Relaxed structures from a DFT study of Ga on Si's site next to Zn on Si's site in Si (Fd-3m)

They can include metastable forms and reference structures, such as a clean host or a free molecule. Learned potentials proposed many of the starting structures, and made any amorphous part.

A periodic cell (GaSi254Zn, net moment 1 μB), relaxed in HSE06:
256
Lattice="-10.8781 10.8781 10.8781 10.8781 -10.8781 10.8781 10.8781 10.8781 -10.8781" pbc="T T T"
Si 10.817 10.862 -10.769
Si 9.457 9.52 -9.455
Si 10.834 8.162 -8.118
Si 9.493 6.794 -6.77
Si 6.77 9.517 -6.771
Si 12.234 9.519 -6.793
Si 9.512 12.24 -6.792
Si 10.875 5.438 -5.432
Si 8.14 8.16 -5.42
Si 5.42 10.878 -5.422
Si 4.08 4.08 -4.081
Si 9.519 4.078 -4.075
Si 6.788 6.798 -4.067
Si 12.239 6.799 -4.078
Si 4.067 9.516 -4.068
Si 9.516 9.519 -4.076
Si 6.797 12.235 -4.077
Si 5.454 2.733 -2.725
Si 10.88 2.719 -2.718
Si 8.163 5.445 -2.719
Si 13.599 5.438 -2.721
Si 5.431 8.158 -2.711
Si 10.88 8.161 -2.72
Si 2.715 10.879 -2.714
Si 8.157 10.877 -2.717
Si 5.44 13.595 -2.72
Si 9.521 1.361 -1.359
Si 14.957 1.361 -1.363
Si 1.36 4.071 -1.359
Si 6.809 4.088 -1.359
Si 12.239 4.08 -1.361
Si 4.075 6.795 -1.357
Si 9.521 6.804 -1.359
Si 1.36 9.517 -1.359
Si 6.796 9.519 -1.358
Si 4.079 12.239 -1.358
Si 1.359 14.957 -1.36
Si 20.402 1.347 -1.323
Si 5.469 0.033 -0.009
Si 10.877 -0.001 0
Si 16.314 0.002 0.001
Si 2.712 2.7 -0.007
Si 8.172 2.733 -0.001
Si 13.597 2.719 -0.003
Si 19.028 2.724 0.003
Si 5.436 5.434 0
Si 10.883 5.444 -0.002
Si 2.72 8.157 0.001
Si 8.156 8.159 0
Si 0.005 10.879 -0.005
Si 5.439 10.88 0.002
Si 2.719 13.6 -0.001
Ga 2.891 18.859 0.172
Si -1.349 9.516 1.348
Si 4.068 14.978 1.349
Si 9.519 -1.361 1.362
Si 4.104 -1.255 1.385
Si 1.345 1.37 1.382
Si 6.82 1.379 1.361
Si 12.239 1.357 1.356
Si 17.669 1.362 1.364
Si -1.362 4.08 1.361
Si 4.074 4.068 1.355
Si 9.527 4.089 1.36
Si 14.956 4.079 1.356
Si 1.362 6.795 1.355
Si 6.796 6.798 1.359
Si 12.239 6.802 1.358
Si 4.08 9.52 1.36
Si 9.514 9.521 1.359
Si 1.361 12.239 1.36
Si 6.796 12.244 1.361
Si 1.252 17.66 1.39
Si 5.434 -2.698 2.715
Si 10.876 -2.723 2.723
Si 16.31 -2.719 2.724
Si 2.71 0.033 2.749
Si 8.162 0.003 2.721
Si 13.595 -0.006 2.716
Si -0.006 2.734 2.735
Si 5.439 2.721 2.72
Si 10.878 2.716 2.714
Si 16.311 2.721 2.719
Si 2.72 5.434 2.716
Si 8.158 5.442 2.718
Si 13.598 5.439 2.714
Si 0.008 8.158 2.711
Si 5.439 8.158 2.72
Si 10.878 8.163 2.716
Si -2.703 10.878 2.701
Si 2.722 10.88 2.72
Si 8.159 10.883 2.722
Si -0.001 13.595 2.721
Si 5.432 13.612 2.712
Si -2.725 16.315 2.724
Si 2.696 16.326 2.717
Si 18.993 0.006 2.76
Si 4.069 -4.068 4.066
Si 14.952 -4.08 4.081
Si 6.804 -1.355 4.085
Si 12.236 -1.362 4.08
Si 4.081 1.379 4.1
Si 9.521 1.361 4.082
Si 14.954 1.351 4.073
Si 1.36 4.089 4.09
Si 6.8 4.083 4.081
Si 12.242 4.072 4.069
Si -1.348 6.798 4.069
Si 4.078 6.798 4.077
Si 9.52 6.804 4.077
Si -4.052 9.517 4.051
Si 1.362 9.519 4.077
Si 6.798 9.523 4.079
Si -1.357 12.235 4.078
Si 4.081 12.244 4.076
Si 1.355 14.955 4.084
Si 16.315 -5.438 5.439
Si 2.718 -2.717 5.441
Si 8.16 -2.722 5.441
Si 13.593 -2.722 5.442
Si -0.003 0.002 5.443
Si 5.44 0.003 5.442
Si 10.878 -0.002 5.44
Si -2.722 2.721 5.444
Si 8.159 2.721 5.439
Si 13.596 2.706 5.426
Si -5.435 5.437 5.434
Si 0.001 5.446 5.444
Si 5.437 5.441 5.439
Si 10.875 5.428 5.421
Si -2.701 8.16 5.421
Si 2.719 8.159 5.437
Si 8.157 8.158 5.438
Si 0.003 10.877 5.438
Si 5.441 10.883 5.439
Si -2.715 13.599 5.437
Si 2.72 13.597 5.44
Si 2.718 2.733 5.452
Si -6.736 9.52 6.738
Si 6.8 -4.085 6.795
Si 12.235 -4.085 6.799
Si 4.082 -1.361 6.8
Si 9.519 -1.362 6.8
Si 1.36 1.361 6.801
Si 6.801 1.361 6.802
Si 12.237 1.359 6.799
Si -1.356 4.078 6.8
Si 4.079 4.089 6.808
Si 9.52 4.083 6.801
Si 14.962 4.057 6.777
Si -4.051 6.794 6.774
Si 1.36 6.804 6.802
Si 6.797 6.804 6.801
Si 12.257 6.78 6.775
Si -1.357 9.519 6.796
Si 4.079 9.521 6.795
Si 9.528 9.519 6.809
Si -4.073 12.24 6.793
Si 1.36 12.238 6.799
Si 6.807 12.234 6.804
Si 4.081 14.96 6.794
Si 13.601 5.406 8.127
Si 10.834 8.057 8.114
Si -5.398 8.162 8.114
Si -8.05 10.862 8.097
Si 8.162 -5.448 8.155
Si 13.595 -5.444 8.159
Si 5.442 -2.723 8.157
Si 10.878 -2.723 8.159
Si 2.719 -0.002 8.158
Si 8.16 -0.002 8.159
Si 0.001 2.719 8.16
Si 5.433 2.716 8.158
Si 10.878 2.719 8.159
Si -2.713 5.438 8.156
Si 2.717 5.444 8.164
Si 8.141 5.428 8.156
Si -0.001 8.161 8.16
Si 5.435 8.163 8.159
Si -2.716 10.88 8.156
Si 2.719 10.878 8.157
Si 8.167 10.878 8.175
Si 5.441 13.598 8.156
Si -6.769 6.782 9.411
Si 6.794 -6.797 9.518
Si 4.078 -4.078 9.517
Si 9.518 -4.084 9.515
Si 1.359 -1.358 9.519
Si 6.799 -1.362 9.517
Si -1.36 1.36 9.519
Si 4.075 1.357 9.52
Si 9.518 1.359 9.517
Si -4.074 4.077 9.514
Si 1.358 4.08 9.52
Si 6.788 4.072 9.523
Si -1.359 6.799 9.519
Si 4.078 6.802 9.52
Si 9.494 6.78 9.538
Si -4.074 9.519 9.515
Si 1.36 9.52 9.518
Si 6.796 9.519 9.521
Si -6.777 12.248 9.504
Si 5.437 -5.437 10.876
Si 10.878 -5.444 10.876
Si 2.719 -2.718 10.876
Si 8.161 -2.722 10.874
Si -0.001 0 10.878
Si 5.435 -0.006 10.875
Si -2.719 2.719 10.879
Si 2.717 2.719 10.878
Si 8.146 2.706 10.876
Si -5.442 5.448 10.855
Si -0.001 5.438 10.88
Si 5.433 5.439 10.879
Si 10.846 5.406 10.881
Si -2.718 8.161 10.877
Si 2.717 8.16 10.878
Si 8.145 8.162 10.891
Si 6.8 -4.08 12.233
Si 4.077 -1.362 12.236
Si 1.356 1.361 12.238
Si 6.792 1.351 12.235
Si -1.365 4.081 12.24
Si 4.075 4.079 12.237
Si 9.496 4.057 12.243
Si -4.093 6.81 12.228
Si 1.358 6.8 12.237
Si 6.79 6.795 12.244
Si 4.077 9.517 12.236
Si 8.159 -5.437 13.595
Si 5.443 -2.719 13.591
Si 2.72 0.002 13.594
Si -0.003 2.72 13.6
Si 5.438 2.721 13.592
Si -2.731 5.445 13.592
Si 2.717 5.441 13.596
Si 4.085 -4.083 14.949
Si 6.8 -6.801 14.954
Si 1.362 -1.36 14.954
Si -1.355 1.356 14.965
Si 4.083 1.362 14.95
Si -4.081 4.081 14.956
Si 1.359 4.081 14.953
Si 6.795 4.077 14.959
Si -1.363 6.793 14.958
Si 2.732 -2.716 16.304
Si 0.016 -0.001 16.326
Si 5.48 0.006 16.273
Si -2.719 2.718 16.318
Si 2.722 2.724 16.309
Si -5.445 5.445 16.306
Si -0.004 5.43 16.321
Si 1.396 1.347 17.683
Si -1.35 4.059 17.687
Si 0.013 2.688 19.05
Zn 1.205 -1.13 20.242

A periodic cell (GaSi254Zn, charge -1), relaxed in HSE06:
256
Lattice="-10.8781 10.8781 10.8781 10.8781 -10.8781 10.8781 10.8781 10.8781 -10.8781" pbc="T T T"
Si 9.519 9.521 -9.519
Si 10.884 8.166 -8.159
Si 9.526 6.808 -6.8
Si 8.146 8.16 -5.453
Si 5.441 5.442 -5.439
Si 10.88 5.439 -5.441
Si 8.158 13.595 -5.441
Si 5.439 16.288 -5.413
Si 4.082 4.083 -4.075
Si 9.521 4.08 -4.079
Si 6.797 6.801 -4.08
Si 12.236 6.796 -4.081
Si 9.499 9.517 -4.099
Si 6.789 12.237 -4.087
Si 4.08 14.937 -4.06
Si 5.441 2.72 -2.716
Si 10.88 2.717 -2.719
Si 16.321 2.729 -2.717
Si 2.718 5.44 -2.718
Si 8.156 5.438 -2.72
Si 13.6 5.438 -2.72
Si 5.437 8.159 -2.719
Si 10.852 8.159 -2.748
Si 2.717 10.876 -2.718
Si 8.144 10.877 -2.735
Si 5.437 13.584 -2.708
Si 2.72 16.301 -2.705
Si 4.077 1.36 -1.36
Si 9.526 1.359 -1.35
Si 14.96 1.364 -1.361
Si 6.797 4.079 -1.357
Si 12.236 4.078 -1.362
Si 4.077 6.8 -1.359
Si 9.517 6.795 -1.364
Si 6.798 9.517 -1.36
Si 12.203 9.501 -1.393
Si 4.077 12.228 -1.351
Si 9.497 12.239 -1.38
Si 1.361 14.949 -1.35
Si 6.796 14.957 -1.358
Si 14.911 6.819 -1.339
Si 10.884 0 0.007
Si 16.317 0.003 0
Si 2.716 2.721 -0.002
Si 8.146 2.706 0.002
Si 13.6 2.724 0
Si 5.437 5.44 0.001
Si 10.852 5.41 0
Si 2.716 8.158 0
Si 8.159 8.156 -0.002
Si 13.499 8.16 0.002
Si 5.44 10.874 0.004
Si 10.849 10.871 -0.043
Si 2.719 13.591 0.008
Si 8.155 13.598 -0.002
Si 0.013 16.329 0.002
Si 12.203 6.766 1.342
Si 4.08 -1.361 1.361
Si 9.519 -1.361 1.362
Si 14.958 -1.358 1.359
Si 1.361 1.359 1.36
Si 6.79 1.35 1.361
Si 12.242 1.363 1.361
Si 17.678 1.364 1.357
Si -1.359 4.078 1.362
Si 4.076 4.079 1.359
Si 9.499 4.059 1.359
Si 14.955 4.088 1.362
Si 1.355 6.798 1.357
Si 6.798 6.798 1.359
Si 4.077 9.517 1.359
Si 9.52 9.516 1.358
Si 1.356 12.234 1.361
Si 6.799 12.238 1.362
Si -1.34 14.976 1.359
Si 4.08 14.957 1.362
Si 1.369 17.685 1.362
Si 5.439 -2.72 2.723
Si 10.876 -2.722 2.723
Si 2.72 -0.001 2.72
Si 8.157 -0.003 2.722
Si 13.598 0.001 2.719
Si 19.035 0.003 2.717
Si 0.001 2.718 2.718
Si 5.431 2.713 2.719
Si 10.878 2.719 2.72
Si 16.317 2.724 2.717
Si 2.717 5.44 2.717
Si 8.144 5.423 2.718
Si 13.597 5.449 2.721
Si 10.849 8.115 2.712
Si -0.005 8.159 2.717
Si 5.44 8.163 2.716
Si 2.718 10.877 2.719
Si 8.161 10.875 2.717
Si 0 13.598 2.721
Si 5.441 13.599 2.723
Si -2.704 16.332 2.718
Si 2.722 16.318 2.722
Si 4.082 -4.08 4.084
Si 9.518 -4.084 4.085
Si 14.955 -4.08 4.08
Si 1.364 -1.358 4.083
Si 6.799 -1.362 4.084
Si 12.239 -1.36 4.078
Si 17.668 -1.358 4.07
Si -1.358 1.359 4.078
Si 4.077 1.356 4.083
Si 9.52 1.359 4.078
Si 14.956 1.363 4.075
Si -4.077 4.078 4.081
Si 1.36 4.078 4.078
Si 6.789 4.071 4.078
Si 12.24 4.083 4.077
Si -1.359 6.796 4.081
Si 4.077 6.807 4.07
Si 9.496 6.778 4.081
Si 14.974 6.766 4.114
Si 12.218 9.409 4.099
Si -4.047 9.501 4.114
Si 1.356 9.52 4.075
Si 6.799 9.52 4.08
Si -1.364 12.235 4.077
Si 4.079 12.237 4.078
Si -4.06 14.979 4.08
Si 1.36 14.956 4.078
Si 5.443 -5.436 5.448
Si 2.722 -2.719 5.444
Si 8.155 -2.724 5.448
Si 13.594 -2.722 5.441
Si 0 0.001 5.439
Si 5.438 -0.003 5.444
Si 10.879 -0.002 5.438
Si 16.309 0 5.433
Si 2.718 2.72 5.439
Si 8.158 2.717 5.437
Si 13.596 2.719 5.439
Si 0.002 5.439 5.437
Si 10.876 5.435 5.441
Si 5.437 5.451 5.425
Si 2.719 8.166 5.433
Si 8.155 8.156 5.44
Si 10.886 10.85 5.431
Si 0 10.879 5.439
Si 5.441 10.882 5.441
Si -2.716 13.599 5.441
Si 2.721 13.596 5.438
Si 13.604 8.115 5.469
Si -2.691 8.159 5.465
Si -5.397 10.871 5.468
Si 9.518 -6.798 6.799
Si 6.786 -4.067 6.82
Si 12.232 -4.084 6.799
Si 4.077 -1.358 6.808
Si 9.52 -1.358 6.797
Si 14.955 -1.361 6.798
Si 1.362 1.357 6.802
Si 6.801 1.362 6.797
Si 12.239 1.359 6.797
Si -1.36 4.08 6.796
Si 4.08 4.098 6.779
Si 9.518 4.077 6.799
Si -4.076 6.795 6.8
Si 1.361 6.808 6.791
Si 6.796 6.801 6.799
Si 12.236 6.778 6.821
Si -6.797 9.516 6.797
Si -1.34 9.517 6.818
Si 4.08 9.521 6.798
Si 9.514 9.516 6.803
Si -4.059 12.239 6.82
Si 1.36 12.237 6.797
Si 6.803 12.243 6.799
Si 4.077 14.956 6.798
Si 5.439 2.745 8.13
Si 2.72 5.453 8.143
Si 8.154 -5.435 8.163
Si 5.424 -2.705 8.192
Si 10.869 -2.724 8.162
Si 2.719 0.001 8.168
Si 8.159 -0.003 8.158
Si -0.002 2.721 8.155
Si 10.88 2.717 8.159
Si -2.719 5.438 8.161
Si 8.159 5.442 8.158
Si -5.437 8.156 8.158
Si 0.013 8.16 8.17
Si 5.438 8.16 8.159
Si 10.877 8.156 8.162
Si -8.156 10.875 8.156
Si -2.704 10.877 8.173
Si 2.722 10.881 8.16
Si 8.157 10.879 8.16
Si 9.518 -9.513 9.514
Si 6.786 -6.777 9.531
Si 12.232 -6.799 9.514
Si 9.497 -4.066 9.531
Si 12.233 -1.362 9.518
Si 6.779 -1.314 9.538
Si 4.097 1.394 9.485
Si 9.52 1.362 9.516
Si 1.358 4.101 9.498
Si 6.803 4.081 9.514
Si -6.798 6.798 9.519
Si -1.36 6.801 9.52
Si 4.08 6.8 9.518
Si 9.518 6.8 9.521
Si -9.519 9.52 9.518
Si -4.079 9.517 9.519
Si 1.369 9.52 9.527
Si 6.798 9.52 9.519
Si 2.727 2.748 10.835
Si 10.876 -10.875 10.876
Si 8.155 -8.15 10.874
Si 5.424 -5.405 10.893
Si 10.869 -5.436 10.874
Si 8.124 -2.705 10.893
Si 10.873 -0.003 10.878
Si 5.438 0.098 10.879
Si 8.187 2.745 10.878
Si -5.44 5.44 10.88
Si -0.001 5.442 10.876
Si 5.441 5.438 10.876
Si -8.155 8.163 10.877
Si -2.72 8.159 10.88
Si 2.723 8.158 10.882
Si 8.158 8.16 10.879
Si -5.444 10.874 10.877
Zn 4.264 -1.544 12.052
Si 1.341 1.378 12.13
Si 9.509 -1.358 12.24
Si 6.831 1.394 12.22
Si -1.364 4.083 12.235
Si 4.081 4.078 12.236
Si -4.08 6.799 12.24
Si 1.359 6.798 12.24
Si 6.799 6.8 12.237
Si 6.777 -4.058 12.284
Si 8.159 -5.439 13.595
Si 8.148 0.001 13.598
Si 0.008 2.711 13.57
Si 5.482 2.748 13.59
Si -2.721 5.44 13.599
Si 2.722 5.437 13.595
Si 5.434 8.158 13.594
Si 5.436 -2.717 13.696
Ga 2.549 0.169 13.768
Si -1.341 1.348 14.946
Si 1.371 4.06 14.946
Si 4.187 1.379 14.976
Si -4.075 4.079 14.963
Si -2.706 2.712 16.31
Si 2.747 2.711 16.309
Si 0.007 5.425 16.31
Si 1.371 1.348 17.658
Si 0.007 2.712 19.023

A periodic cell (GaSi254Zn, charge -1), relaxed in DD-r2SCAN (8.5% exact exchange):
256
Lattice="-10.8755 10.8755 10.8755 10.8755 -10.8755 10.8755 10.8755 10.8755 -10.8755" pbc="T T T"
Si 9.516 9.518 -9.517
Si 10.881 8.164 -8.157
Si 9.523 6.806 -6.798
Si 8.145 8.158 -5.45
Si 5.44 5.441 -5.437
Si 10.877 5.438 -5.44
Si 8.156 13.592 -5.44
Si 5.437 16.287 -5.414
Si 4.081 4.08 -4.077
Si 9.518 4.079 -4.078
Si 14.951 4.078 -4.078
Si 6.795 6.799 -4.079
Si 12.232 6.795 -4.079
Si 9.498 9.515 -4.096
Si 6.788 12.234 -4.085
Si 4.079 14.935 -4.061
Si 5.44 2.719 -2.716
Si 10.877 2.717 -2.718
Si 16.317 2.728 -2.716
Si 2.718 5.438 -2.719
Si 8.154 5.437 -2.72
Si 13.597 5.439 -2.717
Si 5.436 8.157 -2.718
Si 10.851 8.157 -2.745
Si 2.716 10.873 -2.718
Si 8.143 10.874 -2.734
Si 5.436 13.582 -2.708
Si 2.72 16.298 -2.705
Si 4.076 1.36 -1.36
Si 9.523 1.358 -1.35
Si 14.956 1.364 -1.36
Si 6.795 4.078 -1.357
Si 12.232 4.077 -1.362
Si 4.076 6.797 -1.359
Si 9.514 6.793 -1.363
Si 6.796 9.515 -1.359
Si 12.203 9.498 -1.389
Si 4.077 12.226 -1.351
Si 9.496 12.236 -1.378
Si 1.36 14.947 -1.351
Si 6.794 14.953 -1.358
Si 14.909 6.82 -1.336
Si 10.881 0 0.007
Si 16.314 0.003 0
Si 2.715 2.72 -0.002
Si 8.145 2.706 0.002
Si 13.596 2.724 0
Si 5.436 5.438 0.001
Si 10.851 5.412 0.001
Si 2.716 8.156 -0.001
Si 8.158 8.154 -0.002
Si 13.505 8.166 0.009
Si 5.438 10.872 0.004
Si 10.849 10.869 -0.041
Si 2.719 13.588 0.007
Si 8.153 13.595 -0.002
Si 0.012 16.324 0.002
Si 12.203 6.768 1.342
Si 4.079 -1.36 1.361
Si 9.516 -1.36 1.362
Si 14.954 -1.358 1.359
Si 1.36 1.359 1.36
Si 6.789 1.351 1.361
Si 12.238 1.362 1.361
Si 17.673 1.364 1.357
Si -1.36 4.078 1.362
Si 4.076 4.078 1.359
Si 9.498 4.06 1.358
Si 14.951 4.087 1.362
Si 1.355 6.796 1.357
Si 6.796 6.797 1.359
Si 4.077 9.515 1.359
Si 9.518 9.514 1.357
Si 1.356 12.231 1.361
Si 6.798 12.236 1.362
Si -1.341 14.971 1.358
Si 4.079 14.953 1.362
Si 1.368 17.68 1.361
Si 5.438 -2.72 2.722
Si 10.874 -2.721 2.722
Si 2.719 -0.001 2.72
Si 8.155 -0.002 2.722
Si 13.595 0.001 2.718
Si 19.031 0.002 2.717
Si 0 2.718 2.717
Si 5.43 2.713 2.719
Si 10.875 2.719 2.72
Si 16.313 2.724 2.717
Si 2.716 5.439 2.717
Si 8.143 5.423 2.718
Si 13.593 5.448 2.72
Si 10.849 8.116 2.713
Si -0.005 8.157 2.717
Si 5.438 8.161 2.716
Si 2.718 10.875 2.718
Si 8.159 10.872 2.716
Si 0 13.594 2.72
Si 5.439 13.596 2.722
Si -2.704 16.327 2.718
Si 2.721 16.314 2.722
Si 4.08 -4.079 4.083
Si 9.516 -4.083 4.084
Si 14.951 -4.079 4.079
Si 1.363 -1.358 4.082
Si 6.798 -1.362 4.083
Si 12.235 -1.36 4.078
Si 17.665 -1.358 4.07
Si -1.358 1.358 4.078
Si 4.077 1.356 4.082
Si 9.517 1.359 4.078
Si 14.952 1.362 4.075
Si -4.076 4.077 4.081
Si 1.36 4.077 4.078
Si 6.788 4.071 4.077
Si 12.237 4.082 4.076
Si -1.359 6.795 4.081
Si 4.077 6.805 4.07
Si 9.496 6.778 4.079
Si 14.971 6.768 4.11
Si 12.222 9.414 4.091
Si -4.049 9.498 4.11
Si 1.356 9.517 4.075
Si 6.798 9.518 4.079
Si -1.363 12.232 4.076
Si 4.078 12.234 4.078
Si -4.06 14.974 4.079
Si 1.36 14.952 4.078
Si 5.441 -5.435 5.447
Si 2.721 -2.719 5.443
Si 8.153 -2.723 5.447
Si 13.591 -2.721 5.44
Si 0 0.001 5.438
Si 5.437 -0.002 5.443
Si 10.876 -0.002 5.437
Si 16.306 0 5.432
Si 2.718 2.719 5.438
Si 8.156 2.717 5.436
Si 13.593 2.719 5.438
Si 0.002 5.438 5.436
Si 5.436 5.449 5.425
Si 10.874 5.434 5.439
Si 2.719 8.164 5.432
Si 8.153 8.154 5.438
Si 10.886 10.848 5.427
Si 0 10.876 5.438
Si 5.439 10.879 5.44
Si -2.715 13.596 5.439
Si 2.72 13.594 5.437
Si 13.6 8.116 5.464
Si -2.693 8.157 5.462
Si -5.397 10.869 5.465
Si 9.515 -6.797 6.798
Si 6.784 -4.066 6.818
Si 12.229 -4.083 6.797
Si 4.076 -1.357 6.806
Si 9.516 -1.357 6.797
Si 14.951 -1.36 6.797
Si 1.362 1.357 6.801
Si 6.799 1.362 6.796
Si 12.236 1.359 6.796
Si -1.36 4.078 6.795
Si 4.079 4.096 6.779
Si 9.515 4.076 6.798
Si -4.075 6.793 6.799
Si 1.36 6.806 6.79
Si 6.795 6.799 6.797
Si 12.234 6.778 6.818
Si -6.795 9.514 6.795
Si -1.341 9.515 6.815
Si 4.079 9.518 6.797
Si 9.514 9.513 6.799
Si -4.06 12.236 6.818
Si 1.36 12.234 6.796
Si 6.801 12.24 6.797
Si 5.437 2.742 8.131
Si 2.72 5.451 8.142
Si 8.152 -5.434 8.161
Si 5.423 -2.705 8.19
Si 10.866 -2.723 8.16
Si 2.718 0.001 8.167
Si 8.155 -0.003 8.158
Si -0.002 2.72 8.153
Si 10.877 2.717 8.157
Si -2.718 5.437 8.16
Si 8.157 5.44 8.156
Si -5.436 8.155 8.156
Si 0.012 8.158 8.168
Si 5.436 8.158 8.157
Si 10.875 8.154 8.16
Si -8.154 10.872 8.154
Si -2.704 10.874 8.17
Si 2.721 10.878 8.158
Si 8.156 10.876 8.157
Si 9.516 -9.511 9.512
Si 6.784 -6.776 9.529
Si 12.229 -6.797 9.512
Si 9.495 -4.066 9.529
Si 12.23 -1.362 9.515
Si 6.774 -1.315 9.539
Si 4.096 1.391 9.487
Si 9.517 1.361 9.514
Si 1.358 4.098 9.497
Si 6.801 4.08 9.512
Si -6.797 6.797 9.517
Si -1.359 6.799 9.518
Si 4.079 6.798 9.516
Si 9.516 6.799 9.519
Si -9.517 9.518 9.515
Si -4.078 9.515 9.517
Si 1.368 9.517 9.524
Si 6.797 9.518 9.516
Si 2.725 2.745 10.835
Si 10.874 -10.872 10.874
Si 8.153 -8.148 10.872
Si 5.423 -5.405 10.89
Si 10.866 -5.435 10.872
Si 8.123 -2.705 10.89
Si 10.87 -0.002 10.876
Si 5.428 0.089 10.885
Si 8.182 2.742 10.876
Si -5.439 5.438 10.877
Si -0.001 5.441 10.873
Si 5.439 5.436 10.874
Si -8.154 8.161 10.875
Si -2.72 8.157 10.877
Si 2.722 8.156 10.88
Si 8.156 8.158 10.877
Si -5.442 10.872 10.875
Zn 4.256 -1.537 12.057
Si 1.347 1.372 12.133
Si 9.507 -1.357 12.237
Si 6.826 1.391 12.218
Si -1.361 4.08 12.232
Si 4.08 4.075 12.233
Si -4.079 6.797 12.237
Si 1.358 6.796 12.237
Si 6.797 6.798 12.234
Si 6.774 -4.056 12.279
Si 8.155 -5.437 13.592
Si 8.146 0.001 13.595
Si 0.011 2.708 13.567
Si 5.478 2.745 13.588
Si -2.719 5.438 13.596
Si 2.722 5.435 13.591
Si 5.433 8.156 13.591
Si 5.428 -2.71 13.684
Ga 2.561 0.158 13.753
Si -1.341 1.348 14.942
Si 1.371 4.059 14.942
Si 4.18 1.372 14.966
Si -4.074 4.078 14.959
Si -2.706 2.712 16.307
Si 2.746 2.708 16.302
Si 0.007 5.424 16.307
Si 1.371 1.348 17.654
Si 0.007 2.712 19.019
